Relaxed surfaces of Eu3Pd3ZnAs4 (Pmmm)

Miller indices refer to the conventional cell with roughly a = 4.1 Å, b = 4.3 Å, c = 13.2 Å. A slab's termination, or an adsorbate's site, needn't be the most stable one. Unless it was free, the lattice is the bulk crystal's, which may come from another functional.

A (112) slab (32 As, 24 Eu, 24 Pd and 8 Zn atoms), relaxed in r2SCAN:
88
Lattice="11.8011 0 0 0.2379 14.3979 0 0 0 24.8811" pbc="T T F"
As 4.367 7.865 7.833
As 10.267 7.865 7.833
As 6.031 11.918 7.776
As 11.932 11.918 7.776
Pd 1.292 1.734 8.26
Pd 7.192 1.734 8.26
Eu 1.464 9.002 8.279
Eu 7.364 9.002 8.279
Eu 2.96 13.048 8.298
Eu 8.861 13.048 8.298
Eu 4.3 2.993 8.632
Eu 10.201 2.993 8.632
As 5.887 14.276 8.56
As 11.788 14.276 8.56
Pd 4.491 10.213 8.7
Pd 10.391 10.213 8.7
Zn 5.673 6.021 8.809
Zn 11.574 6.021 8.809
As 1.361 4.091 8.911
As 7.262 4.091 8.911
Pd 3.054 6.002 8.872
Pd 8.954 6.002 8.872
Pd 4.231 0.461 10.518
Pd 10.132 0.461 10.518
As 1.35 6.927 10.631
As 7.251 6.927 10.631
As 2.953 10.754 10.552
As 8.853 10.754 10.552
Eu 5.861 11.954 11.011
Eu 11.762 11.954 11.011
Eu 4.317 7.945 11.072
Eu 10.217 7.945 11.072
Eu 1.25 1.669 11.17
Eu 7.151 1.669 11.17
Zn 2.737 4.768 11.2
Zn 8.638 4.768 11.2
Pd 5.885 4.748 11.254
Pd 11.785 4.748 11.254
As 2.937 13.145 11.446
As 8.837 13.145 11.446
Pd 1.39 9.194 11.564
Pd 7.291 9.194 11.564
As 4.218 2.694 11.678
As 10.119 2.694 11.678
As 4.276 5.668 13.203
As 10.176 5.668 13.203
Pd 1.441 13.566 13.317
Pd 7.342 13.566 13.317
As 5.795 9.615 13.435
As 11.696 9.615 13.435
Pd 2.609 3.614 13.627
Pd 8.51 3.614 13.627
Zn 5.757 3.595 13.681
Zn 11.657 3.595 13.681
Eu 1.343 6.693 13.712
Eu 7.244 6.693 13.712
Eu 4.177 0.418 13.809
Eu 10.078 0.418 13.809
Eu 2.871 10.806 13.87
Eu 8.771 10.806 13.87
As 1.243 1.435 14.25
As 7.144 1.435 14.25
As 5.779 12.006 14.329
As 11.679 12.006 14.329
Pd 4.263 7.902 14.363
Pd 10.163 7.902 14.363
Pd 5.44 2.361 16.009
Pd 11.341 2.361 16.009
As 1.232 4.271 15.97
As 7.133 4.271 15.97
Zn 2.821 2.341 16.072
Zn 8.721 2.341 16.072
Eu 4.194 5.37 16.249
Eu 10.095 5.37 16.249
Pd 4.241 12.547 16.181
Pd 10.141 12.547 16.181
As 2.845 8.484 16.321
As 8.745 8.484 16.321
Pd 1.302 6.628 16.621
Pd 7.202 6.628 16.621
Eu 5.772 9.712 16.583
Eu 11.672 9.712 16.583
Eu 1.368 13.758 16.602
Eu 7.268 13.758 16.602
As 4.127 0.498 17.048
As 10.028 0.498 17.048
As 2.701 10.842 17.105
As 8.601 10.842 17.105

A (111) slab (32 As, 24 Eu, 24 Pd and 8 Zn atoms), relaxed in r2SCAN with the first 30 atoms held:
88
Lattice="11.8011 0 0 -2.8313 13.4621 0 0 0 26.8855" pbc="T T F"
Eu 4.128 7.471 11.485
Eu 10.029 7.471 11.485
Pd 1.178 8.785 11.779
Pd 7.078 8.785 11.779
Pd -0.357 4.472 12.322
Zn 2.593 4.472 12.322
Pd 5.544 4.472 12.322
Zn 8.494 4.472 12.322
Pd 4.009 0.159 12.865
Pd 9.91 0.159 12.865
Eu 1.059 1.472 13.16
Eu 6.959 1.472 13.16
As 4.009 2.557 13.403
As 9.91 2.557 13.403
As -0.357 9.643 13.483
As 5.544 9.643 13.483
Eu 2.593 10.88 13.76
Eu 8.494 10.88 13.76
As -0.357 12.117 14.038
As 5.544 12.117 14.038
As 4.009 5.741 14.118
As 9.91 5.741 14.118
Eu 1.059 6.826 14.361
Eu 6.959 6.826 14.361
Pd 4.009 8.139 14.656
Pd 9.91 8.139 14.656
Zn -0.476 3.826 15.198
Pd 2.475 3.826 15.198
Zn 5.425 3.826 15.198
Pd 8.375 3.826 15.198
As -0.078 10.871 7.741
As 5.822 10.871 7.741
Eu 2.805 12.054 8.046
Eu 8.705 12.054 8.046
As -0.048 13.267 8.247
As 5.852 13.267 8.247
As 4.151 6.768 8.402
As 10.051 6.768 8.402
Eu 1.256 8.002 8.639
Eu 7.156 8.002 8.639
Pd -1.61 9.259 8.871
Pd 4.291 9.259 8.871
Zn -0.447 5.108 9.692
Zn 5.453 5.108 9.692
Pd 2.815 5.106 9.789
Pd 8.715 5.106 9.789
Pd 1.181 0.776 9.885
Pd 7.082 0.776 9.885
Eu 4.065 2.055 10.207
Eu 9.966 2.055 10.207
As 1.095 3.217 10.356
As 6.995 3.217 10.356
As 2.722 10.223 10.555
As 8.623 10.223 10.555
Eu -0.275 11.483 10.88
Eu 5.625 11.483 10.88
As 2.704 12.758 11.118
As 8.605 12.758 11.118
As 1.133 6.385 11.311
As 7.033 6.385 11.311
Pd -1.912 12.866 15.782
Pd 3.989 12.866 15.782
Eu 3.932 0.784 15.992
Eu 9.833 0.784 15.992
As 0.989 1.848 16.156
As 6.89 1.848 16.156
As 2.625 9.003 16.553
As 8.526 9.003 16.553
Eu -0.319 10.27 16.658
Eu 5.582 10.27 16.658
As 0.893 4.961 17.163
As 6.794 4.961 17.163
Eu 3.894 6.121 17.184
Eu 9.794 6.121 17.184
As 2.593 11.457 17.209
As 8.493 11.457 17.209
Pd 1.013 7.365 17.294
Pd 6.914 7.365 17.294
Pd 5.098 3.144 17.728
Pd 10.999 3.144 17.728
Zn 2.48 3.152 17.82
Zn 8.38 3.152 17.82
Pd 1 12.798 18.483
Pd 6.901 12.798 18.483
Eu 0.811 0.49 18.862
Eu 6.711 0.49 18.862
As 3.734 1.674 19.291
As 9.634 1.674 19.291

A (001) slab (16 As, 12 Eu, 12 Pd and 4 Zn atoms), relaxed in r2SCAN with the first 20 atoms held:
44
Lattice="8.1747 0 0 0 8.5111 0 0 0 27.3277" pbc="T T F"
Eu 0 2.128 11.555
Eu 4.087 2.128 11.555
Eu 0 6.383 11.555
Eu 4.087 6.383 11.555
As 2.044 0 12.666
As 6.131 0 12.666
As 2.044 4.256 12.666
As 6.131 4.256 12.666
Zn 0 0 14.298
Zn 4.087 0 14.298
Pd 2.044 2.128 14.298
Pd 6.131 2.128 14.298
Zn 0 4.256 14.298
Zn 4.087 4.256 14.298
Pd 2.044 6.383 14.298
Pd 6.131 6.383 14.298
As 2.044 0 15.93
As 6.131 0 15.93
As 2.044 4.256 15.93
As 6.131 4.256 15.93
Eu 0 0.002 8.017
Eu 0 4.254 8.017
Eu 4.087 4.258 8.018
Eu 4.087 8.509 8.018
As 2.047 2.128 8.803
As 6.127 2.128 8.803
As 2.04 6.383 8.804
As 6.135 6.383 8.804
Pd 2.043 0 10.233
Pd 6.131 0 10.233
Pd 2.043 4.255 10.233
Pd 6.131 4.255 10.233
Eu 0 2.128 16.693
Eu 4.087 6.383 16.693
Eu 4.087 2.128 17.243
Eu 0 6.383 17.243
Pd 2.044 0 18.414
Pd 6.131 0 18.414
Pd 2.044 4.256 18.414
Pd 6.131 4.256 18.414
As 1.214 2.128 19.4
As 6.961 2.128 19.4
As 2.873 6.383 19.4
As 5.302 6.383 19.4

A (103) slab (16 As, 12 Eu, 12 Pd and 4 Zn atoms, net moment 0.6 μB), relaxed in r2SCAN with the first 17 atoms held:
44
Lattice="4.2556 0 0 0 17.9693 0 0 0 26.9265" pbc="T T F"
Pd 2.128 6.196 11.347
Eu 0 15.18 11.347
Pd 0 11.974 11.544
Eu 2.128 2.796 11.725
As 2.128 17.501 11.976
As 0 5.003 12.46
Zn 0 7.59 12.841
As 0 10.178 13.221
As 2.128 15.648 13.706
Eu 2.128 12.384 13.956
Pd 0 3.206 14.137
Eu 0 0 14.334
Pd 2.128 8.985 14.334
Pd 0 14.763 14.532
Eu 2.128 5.585 14.712
As 2.128 2.321 14.963
As 0 7.792 15.448
As 2.128 9.954 7.771
Eu 2.128 6.733 8.146
Eu 0 12.196 8.315
Pd 0 15.535 8.441
Pd 0 9.03 8.47
As 2.128 14.503 8.496
Eu 2.128 17.877 8.847
Pd 2.128 3.554 8.949
As 0 2.174 9.153
Zn 0 4.746 9.881
As 0 7.332 10.225
As 2.128 12.923 10.661
Eu 2.128 9.616 10.925
Pd 0 0.496 11.073
Zn 0 10.356 15.82
As 0 12.893 16.082
As 2.128 0.621 16.892
Eu 2.128 15.203 16.927
Pd 0 6.091 17.189
Pd 2.128 11.729 17.155
Eu 0 2.904 17.378
Pd 0 17.453 17.502
Eu 2.128 8.461 17.714
As 2.128 5.152 17.848
As 0 10.709 18.423
Zn 0 13.206 18.595
As 0 15.56 19.106
